Relaxed surfaces of As4S3 (Pnma)

Miller indices refer to the conventional cell with roughly a = 10.9 Å, b = 9.6 Å, c = 6.4 Å. A slab's termination, or an adsorbate's site, needn't be the most stable one. Unless it was free, the lattice is the bulk crystal's, which may come from another functional.

A (211) slab (48 As and 36 S atoms), relaxed in r2SCAN+rVV10 with the first 34 atoms held:
84
Lattice="11.873 0 0 -4.6026 15.6847 0 0 0 27.6877" pbc="T T F"
S 5.941 2.841 11.073
As 2.226 3.982 11.788
S 0.004 3.65 11.86
As -0.442 7.869 11.871
As 2.9 15.403 12.188
As -4.456 15.636 12.229
S 8.761 1.534 12.415
S 8.571 5.756 12.657
S 8.081 9.113 12.685
S 6.269 13.856 12.908
S 0.034 13.284 12.979
S 2.825 2.342 13.202
S 2.335 5.7 13.231
S 2.145 9.922 13.473
As -1.114 11.504 13.658
As 3.403 11.737 13.7
As -0.525 3.586 14.016
S -0.972 7.806 14.027
As 8.68 7.473 14.1
As 5.494 10.768 14.695
As -0.076 14.771 14.658
As 6.084 2.57 14.78
As 5.705 5.02 14.796
S 4.965 8.614 14.815
As 1.566 2.617 15.011
As 1.187 5.067 15.028
S -2.297 14.707 14.993
As 2.744 8.55 15.149
As -2.827 12.554 15.112
As 10.463 0.164 15.707
As 7.796 4.051 15.791
S 3.64 15.516 15.78
As -0.735 11.585 16.107
As 3.782 11.817 16.149
As 1.459 10.253 6.889
As 1.089 12.71 6.979
As 5.805 7.693 7.854
S 3.589 7.403 7.953
As 3.152 11.712 7.955
S 0.28 9.561 8.623
S -0.219 12.911 8.745
S 8.266 1.42 9.05
S 5.962 9.454 9.236
S 6.404 6.089 9.293
S 5.807 13.754 9.544
As 2.528 15.333 9.737
As 7.059 15.565 9.785
As 3.09 7.403 10.11
As 0.37 11.238 10.117
S 2.593 11.573 10.089
As 8.159 2.894 10.725
As -2.734 14.604 10.789
As 9.711 6.4 10.866
As -2.53 8.848 10.884
S -3.254 12.452 10.897
As 5.176 6.433 11.107
As 4.834 8.886 11.06
As 5.417 0.694 11.204
As 6.4 12.379 11.211
S 0.519 13.398 16.331
S 4.934 1.946 16.581
S 4.452 5.299 16.604
S 2.635 10.04 16.828
S 8.247 9.538 16.914
S 6.476 14.181 17.08
S 10.587 1.849 17.193
S -1.497 6.101 17.468
As 7.152 7.701 17.507
As -0.162 7.865 17.562
S 7.266 3.991 17.947
As 3.123 15.388 17.929
As 5.048 3.66 18.014
As 1.911 6.837 18.518
As 8.086 10.941 18.669
S 1.296 4.723 18.772
As 5.204 14.395 18.875
As 9.439 1.166 18.956
As 5.418 8.623 19.009
S 5.872 10.789 18.982
As -0.903 4.798 19.198
As 7.534 7.678 19.95
As 0.303 8.032 19.989
S 8.74 9.509 20.259
S -0.879 6.356 20.804
